Relaxed surfaces of La2Ti2O7 (Fd-3m)

Miller indices refer to the conventional cell with roughly a = 10.4 Å. A slab's termination, or an adsorbate's site, needn't be the most stable one. Unless it was free, the lattice is the bulk crystal's, which may come from another functional.

A (331) slab (20 La, 70 O and 20 Ti atoms), relaxed in r2SCAN with the first 44 atoms held:
110
Lattice="7.3734 0 0 3.6867 16.07 0 0 0 27.5099" pbc="T T F"
O 5.53 5.806 11.662
Ti 3.687 5.075 11.834
Ti 7.373 5.075 11.834
Ti 5.53 13.11 11.834
La 9.217 13.11 11.834
O 1.843 4.343 12.006
O 4.077 11.931 12.513
O 6.983 11.931 12.513
O 5.53 1.806 12.605
O 1.843 1.269 12.731
O 3.296 6.677 12.949
O 7.764 6.677 12.949
La 0 0 13.03
La 3.687 0 13.03
Ti 1.843 8.035 13.03
La 5.53 8.035 13.03
O 3.296 9.393 13.111
O 7.764 9.393 13.111
O 9.217 14.801 13.329
O 4.077 4.139 13.547
O 6.983 4.139 13.547
O 5.53 14.264 13.456
O 9.217 11.727 14.054
La 1.843 2.96 14.226
Ti 5.53 2.96 14.226
Ti 3.687 10.995 14.226
Ti 7.373 10.995 14.226
O 5.53 10.264 14.399
O 4.077 1.781 14.905
O 6.983 1.781 14.905
O 1.843 7.727 14.997
O 5.53 7.189 15.123
O 4.077 12.597 15.341
O 6.983 12.597 15.341
La 3.687 5.921 15.422
La 7.373 5.921 15.422
Ti 5.53 13.956 15.422
La 9.217 13.956 15.422
O 4.077 15.314 15.503
O 6.983 15.314 15.503
O 1.843 4.652 15.722
O 5.53 4.114 15.848
O 3.296 10.06 15.94
O 7.764 10.06 15.94
O 5.53 5.527 7.811
O 1.843 5.916 7.973
O 4.058 11.391 8.15
O 7.003 11.391 8.15
La 9.217 12.764 8.091
O 4.033 13.987 8.284
O 7.027 13.987 8.284
O 1.843 2.935 8.382
La 3.663 4.334 8.37
La 7.397 4.334 8.37
Ti 5.53 12.411 8.418
O 5.53 2.62 8.68
O 3.365 8.269 8.939
O 7.695 8.269 8.939
Ti 1.843 7.195 9.307
La 5.53 7.132 9.399
O 5.53 15.872 9.559
O 9.217 14.546 9.686
Ti 3.774 15.172 9.67
Ti 7.286 15.172 9.67
O 9.217 11.645 10.069
O 3.314 5.939 10.197
O 7.746 5.939 10.197
La 3.621 10.09 10.33
La 7.439 10.09 10.33
O 5.53 12.095 10.253
La 1.843 2.081 10.446
Ti 5.53 2.216 10.424
O 4.096 0.76 10.481
O 6.964 0.76 10.481
O 4.058 3.454 10.733
O 7.003 3.454 10.733
O 5.53 8.964 10.922
O 9.217 8.415 11.15
O 4.038 14.29 11.284
O 7.022 14.29 11.284
O 1.843 1.665 16.473
Ti 3.665 0.774 16.574
Ti 7.395 0.774 16.574
La 5.53 9.075 16.553
Ti 9.217 9.124 16.575
O 5.53 0.148 16.803
O 3.454 7.712 17.372
O 7.606 7.712 17.372
O 5.53 13.562 17.354
Ti 5.53 3.649 17.571
O 4.111 2.526 17.725
O 6.949 2.526 17.725
O 9.217 13.359 17.669
La 1.843 3.472 17.863
La 3.689 11.905 17.941
La 7.371 11.905 17.941
O 3.983 5.095 18.014
O 7.077 5.095 18.014
O 9.217 10.236 18.113
O 5.53 10.617 18.213
O 4.123 16.055 18.234
O 6.937 16.055 18.234
Ti 3.693 6.69 18.797
Ti 7.367 6.69 18.797
Ti 5.53 14.639 18.825
La 9.217 15.181 18.954
O 5.53 7.038 19.308
O 1.843 6.477 19.391
O 4.028 13.795 19.531
O 7.032 13.795 19.531

A (110) slab (12 La, 42 O and 12 Ti atoms), relaxed in r2SCAN with the first 26 atoms held:
66
Lattice="7.3734 0 0 0 10.4276 0 0 0 26.7002" pbc="T T F"
La 1.843 2.607 11.507
Ti 5.53 2.607 11.507
Ti 1.843 7.821 11.507
La 5.53 7.821 11.507
O 4.077 1.303 11.897
O 6.983 1.303 11.897
O 0.39 9.124 11.897
O 3.296 9.124 11.897
Ti 0 0 13.35
Ti 3.687 0 13.35
O 1.843 0.751 13.35
O 5.53 3.358 13.35
O 1.843 3.91 13.35
La 0 5.214 13.35
La 3.687 5.214 13.35
O 5.53 6.517 13.35
O 1.843 7.069 13.35
O 5.53 9.676 13.35
O 4.077 1.303 14.803
O 6.983 1.303 14.803
O 0.39 9.124 14.803
O 3.296 9.124 14.803
La 1.843 2.607 15.193
Ti 5.53 2.607 15.193
Ti 1.843 7.821 15.193
La 5.53 7.821 15.193
O 4.038 2.378 7.496
O 7.022 2.378 7.496
La 1.843 3.33 7.648
O 0.381 5.175 8.07
O 3.306 5.175 8.07
Ti 5.53 2.953 8.246
O 5.53 4.641 9.289
O 1.843 1.447 9.398
O 5.53 9.14 9.647
O 5.53 1.788 9.726
Ti 0.056 5.117 9.765
Ti 3.631 5.117 9.765
O 1.843 8.737 9.837
La 0.04 10.404 9.753
La 3.646 10.404 9.753
O 1.843 4.328 9.958
O 0.268 6.553 11.008
O 3.419 6.553 11.008
O 4.022 3.848 11.253
O 7.038 3.848 11.253
O 4.022 3.848 15.448
O 7.038 3.848 15.448
O 0.268 6.553 15.692
O 3.419 6.553 15.692
O 1.843 4.328 16.742
Ti 0.056 5.117 16.935
Ti 3.631 5.117 16.935
O 1.843 8.737 16.863
La 0.04 10.404 16.947
La 3.646 10.404 16.947
O 5.53 1.788 16.974
O 5.53 9.14 17.054
O 1.843 1.447 17.302
O 5.53 4.641 17.411
Ti 5.53 2.953 18.454
O 0.381 5.175 18.631
O 3.306 5.175 18.631
La 1.843 3.33 19.052
O 4.038 2.378 19.204
O 7.022 2.378 19.204

A (331) slab (20 La, 70 O and 20 Ti atoms), relaxed in r2SCAN with the first 44 atoms held:
110
Lattice="7.3734 0 0 3.6867 16.07 0 0 0 27.4746" pbc="T T F"
O 1.843 1.577 11.535
Ti 3.687 0.846 11.707
Ti 7.373 0.846 11.707
La 5.53 8.881 11.707
Ti 9.217 8.881 11.707
O 5.53 0.115 11.88
O 3.296 7.702 12.386
O 7.764 7.702 12.386
O 5.53 13.647 12.478
O 9.217 13.11 12.605
O 4.077 2.448 12.823
O 6.983 2.448 12.823
La 1.843 3.806 12.904
Ti 5.53 3.806 12.904
La 3.687 11.841 12.904
La 7.373 11.841 12.904
O 4.077 5.164 12.985
O 6.983 5.164 12.985
O 5.53 10.572 13.203
O 9.217 10.035 13.329
O 4.077 15.98 13.421
O 6.983 15.98 13.421
O 5.53 7.498 13.927
Ti 3.687 6.766 14.1
Ti 7.373 6.766 14.1
Ti 5.53 14.801 14.1
La 9.217 14.801 14.1
O 1.843 6.035 14.272
O 4.077 13.622 14.779
O 6.983 13.622 14.779
O 5.53 3.498 14.87
O 1.843 2.96 14.997
O 3.296 8.368 15.215
O 7.764 8.368 15.215
La 3.687 1.692 15.296
La 7.373 1.692 15.296
La 5.53 9.727 15.296
Ti 9.217 9.727 15.296
O 3.296 11.085 15.377
O 7.764 11.085 15.377
O 5.53 0.423 15.595
O 5.53 15.956 15.722
O 4.077 5.831 15.813
O 6.983 5.831 15.813
O 1.843 1.225 7.641
La 5.53 8.533 7.935
O 3.321 7.142 7.993
O 7.739 7.142 7.993
O 3.316 9.733 8.133
O 7.745 9.733 8.133
O 9.217 14.843 8.219
Ti 9.217 8.163 8.272
La 3.807 15.94 8.332
La 7.253 15.94 8.332
O 5.53 14.421 8.609
O 4.058 4.031 8.789
O 7.002 4.031 8.789
La 1.843 2.88 9.227
O 9.217 11.696 9.353
Ti 5.53 3.183 9.515
O 5.53 10.381 9.452
Ti 3.589 10.937 9.497
Ti 7.471 10.937 9.497
O 4.112 1.654 9.898
O 6.948 1.654 9.898
O 5.53 7.426 9.905
O 1.843 7.797 10.092
La 3.695 5.963 10.226
La 7.365 5.963 10.226
O 4.084 12.604 10.369
O 6.976 12.604 10.369
La 9.217 13.911 10.386
Ti 5.53 13.953 10.526
O 4.065 15.273 10.634
O 6.995 15.273 10.634
O 1.843 4.707 10.703
O 5.53 4.293 10.942
O 3.329 10.035 11.07
O 7.731 10.035 11.07
O 9.217 13.47 16.303
Ti 5.53 4.913 16.538
Ti 3.667 12.69 16.543
Ti 7.393 12.69 16.543
La 1.843 4.753 16.592
O 5.53 11.967 16.705
O 3.998 3.549 17.214
O 7.062 3.549 17.214
O 9.217 9.317 17.209
O 5.53 9.123 17.521
O 4.031 14.284 17.558
O 7.029 14.284 17.558
O 3.614 0.932 17.683
O 7.446 0.932 17.683
La 3.678 7.694 17.84
La 7.382 7.694 17.84
La 9.217 15.319 17.771
Ti 5.53 15.457 17.785
O 5.53 6.032 18.008
O 1.843 6.391 18.11
O 3.234 11.765 18.117
O 7.826 11.765 18.117
Ti 3.721 2.437 18.601
Ti 7.339 2.437 18.601
Ti 9.217 10.386 18.699
La 5.53 10.957 18.833
O 1.843 2.897 18.881
O 5.53 2.315 19.274
O 3.342 9.513 19.397
O 7.718 9.513 19.397
O 5.53 15.833 19.418

A (111) slab (8 La, 28 O and 8 Ti atoms), relaxed in r2SCAN with the first 18 atoms held:
44
Lattice="7.3734 0 0 -3.6867 6.3856 0 0 0 26.1757" pbc="T T F"
La 0 0 11.264
La 3.687 0 11.264
La -1.843 3.193 11.264
Ti 1.843 3.193 11.264
O -1.843 5.321 12.017
O 0.39 2.354 12.335
O 3.296 2.354 12.335
O 1.843 4.87 12.335
O 4.077 0.225 13.84
O 6.983 0.225 13.84
O 5.53 2.742 13.84
Ti 0 2.129 14.274
Ti 3.687 2.129 14.274
La -1.843 5.321 14.274
Ti 1.843 5.321 14.274
O 1.843 1.515 14.708
O 0.39 4.032 14.708
O 3.296 4.032 14.708
O 0.423 2.373 7.775
O 3.264 2.373 7.775
O 1.843 4.833 7.775
La 5.53 1.064 7.906
Ti 1.843 1.15 8.333
O -1.843 3.697 8.309
Ti 0.074 4.214 8.333
Ti 3.613 4.214 8.333
O -3.25 6.134 8.309
O -0.437 6.134 8.309
O 5.53 1.064 10.119
O 1.843 1.447 10.119
O 0.331 4.066 10.119
O 3.356 4.066 10.119
O -0.382 1.908 16.037
O 4.069 1.908 16.037
O 1.843 5.763 16.037
O -1.843 5.321 16.469
La 1.843 1.103 17.303
La 0.034 4.238 17.303
La 3.653 4.238 17.303
Ti 5.53 1.064 17.403
O 4.015 0.19 18.089
O 7.045 0.19 18.089
O 5.53 2.814 18.089
O 1.843 3.193 18.133

A (210) slab (20 La, 70 O and 20 Ti atoms), relaxed in r2SCAN with the first 49 atoms held:
110
Lattice="10.4276 0 0 -5.2138 11.6584 0 0 0 29.6301" pbc="T T F"
O 3.91 10.582 12.236
O -1.856 5.246 12.483
O 1.303 5.246 12.483
O 4.463 5.246 12.483
O -1.303 11.569 12.73
O 1.303 10.829 12.977
La 0 3.498 13.066
Ti 5.214 3.498 13.066
La -2.607 9.327 13.066
Ti 2.607 9.327 13.066
O 3.91 7.825 13.155
O 6.517 7.084 13.402
O 1.856 1.749 13.649
O 5.965 1.749 13.649
O 9.124 1.749 13.649
O 1.303 8.072 13.896
O -1.303 7.331 14.143
La 0 0 14.232
Ti 5.214 0 14.232
Ti -2.607 5.829 14.232
La 2.607 5.829 14.232
O 6.517 4.327 14.321
O 3.91 3.587 14.568
O -3.91 9.91 14.815
O -0.751 9.91 14.815
O 3.358 9.91 14.815
O -1.303 4.574 15.062
O 1.303 3.834 15.309
Ti 2.607 2.332 15.398
La 7.821 2.332 15.398
Ti 0 8.161 15.398
La 5.214 8.161 15.398
O 3.91 0.83 15.487
O 6.517 0.089 15.734
O 0.751 6.412 15.981
O 3.91 6.412 15.981
O 7.069 6.412 15.981
O 1.303 1.077 16.228
O 9.124 0.336 16.475
Ti 0 4.663 16.564
La 5.214 4.663 16.564
La -2.607 10.493 16.564
Ti 2.607 10.493 16.564
O 1.303 8.991 16.653
O -1.303 8.25 16.9
O -0.751 2.915 17.147
O 3.358 2.915 17.147
O 6.517 2.915 17.147
O 3.91 9.238 17.394
O 3.168 7.642 8.089
La 4.794 6.208 8.496
O 3.869 4.283 8.78
O 6.877 4.138 9.051
O 0.685 8.984 9.076
O 5.877 9.983 9.335
Ti 2.061 7.9 9.51
La 5.24 2.536 9.596
La -2.897 8.077 9.601
O 1.22 6.33 9.884
O 6.575 0.718 9.992
O -1.643 6.162 9.97
O 3.571 0.688 10.168
Ti 7.823 4.616 10.528
O 6.274 6.319 10.5
O 3.785 6.931 10.511
La 2.469 4.496 10.604
La 0.158 10.55 10.686
O 8.968 3.197 10.928
Ti 5.404 10.275 10.993
O -1.506 8.834 11.125
O 1.435 2.478 11.171
O 1.934 8.786 11.366
O 6.064 8.697 11.543
O 6.434 3.46 11.604
Ti 2.711 1.223 11.663
La 7.765 1.359 11.737
La -0.179 6.901 11.697
O 3.971 2.703 11.837
Ti 5.063 6.874 11.851
O -3.879 11.293 12
Ti -2.501 6.981 17.448
La 5.254 1.015 17.555
Ti 0.051 1.129 17.582
O -1.396 5.514 17.805
O -3.782 8.475 17.831
La 2.11 7.184 17.943
O 1.204 4.818 18.136
O -4.41 11.105 18.268
O 1.933 11.078 18.451
Ti 2.454 3.579 18.554
O 3.79 5.122 18.724
O 6.546 5.578 18.692
Ti 5.14 9.221 18.749
O 1.286 2.105 18.769
O -1.429 11.268 18.818
La 8.066 3.521 18.869
O 9.143 1.427 19.345
O 6.054 2.153 19.676
O 4.773 7.579 19.658
O 1.068 8.206 19.669
Ti 5.113 5.758 19.782
Ti 3.176 11.488 19.825
O 3.238 2.841 20.109
O 4.511 10.259 20.149
La 2.266 0.618 20.179
La 0.364 10.095 20.182
Ti 4.869 2.58 20.908
O 5.28 4.487 21.137
O 2.05 11.327 21.144
O 4.219 0.997 21.546
